Relaxed structures: monolayer BiOBr on Al(110)

The learned potential PET-MAD placed the sheet on the contact. DFT then relaxed the sheet and the contact's outer planes.

The sheet on a slab of the contact (Al24Bi6Br6O6), relaxed in r2SCAN+rVV10:
42
Lattice="3.8985 3.8985 0 -7.7969 3.8985 0 0 0 29.4547" pbc="T T F"
Al -0.487 2.437 7.048
Al -5.36 3.411 7.048
Al 1.462 4.386 7.048
Al -3.411 5.36 7.048
Al 0 0 8.247
Al 1.949 1.949 8.247
Al -2.924 2.924 8.247
Al -0.975 4.873 8.247
Al -0.487 2.437 9.773
Al -5.36 3.411 9.773
Al 1.462 4.386 9.773
Al -3.411 5.36 9.773
Al 0 0 11.026
Al 1.949 1.949 11.026
Al -2.924 2.924 11.026
Al -0.975 4.873 11.026
Al -0.489 2.425 12.581
Al -5.373 3.411 12.579
Al 1.474 4.386 12.578
Al -3.41 5.372 12.582
Al 1.949 1.949 13.745
Al -2.922 2.922 13.746
Al -0.976 4.874 13.748
Al 0 0 13.792
Br -0.024 0.015 16.716
Br -3.924 3.914 16.744
Br -0.023 3.913 16.743
Bi -1.984 1.973 18.379
Bi 1.925 1.963 18.379
Bi -1.965 5.854 18.379
O -3.923 1.964 19.612
O -0.026 1.962 19.606
O -5.874 3.912 19.607
O -1.974 3.913 19.611
O 1.926 3.914 19.607
O -3.922 5.864 19.606
Bi -0.025 0.015 20.868
Bi -3.928 3.917 20.873
Bi -0.02 3.909 20.872
Br -1.974 1.964 22.448
Br -1.974 5.862 22.448
Br 1.924 1.964 22.451

The sheet on a slab of the contact (Al28Bi6Br6O6), relaxed in r2SCAN+rVV10:
46
Lattice="3.8985 3.8985 0 -7.7969 3.8985 0 0 0 30.9135" pbc="T T F"
Al 0 0 6.906
Al 1.949 1.949 6.906
Al -2.924 2.924 6.906
Al -0.975 4.873 6.906
Al -0.487 2.437 8.185
Al -5.36 3.411 8.185
Al 1.462 4.386 8.185
Al -3.411 5.36 8.185
Al 0 0 9.658
Al 1.949 1.949 9.658
Al -2.924 2.924 9.658
Al -0.975 4.873 9.658
Al -0.487 2.437 11.061
Al -5.36 3.411 11.061
Al 1.462 4.386 11.061
Al -3.411 5.36 11.061
Al 0 0 12.46
Al 1.949 1.949 12.46
Al -2.924 2.924 12.46
Al -0.975 4.873 12.46
Al -0.491 2.435 13.957
Al -5.357 3.412 13.956
Al 1.462 4.39 13.957
Al -3.411 5.356 13.956
Al -0.002 0.001 15.208
Al -2.924 2.924 15.231
Al -0.975 4.873 15.195
Al -5.846 5.846 15.206
Br -2.979 2.979 18.313
Br 0.915 2.983 18.328
Br -2.974 6.873 18.328
Bi -1.024 1.024 19.953
Bi -4.935 4.934 19.953
Bi -1.029 4.928 19.953
O 0.919 1.03 21.189
O -4.927 2.98 21.187
O -1.031 2.978 21.187
O 2.869 2.979 21.189
O -2.98 4.927 21.186
O 0.92 4.93 21.186
Bi -2.979 2.979 22.445
Bi 0.917 2.981 22.448
Bi -2.976 6.874 22.448
Br -1.028 1.028 24.027
Br -4.93 4.93 24.027
Br -1.03 4.928 24.03
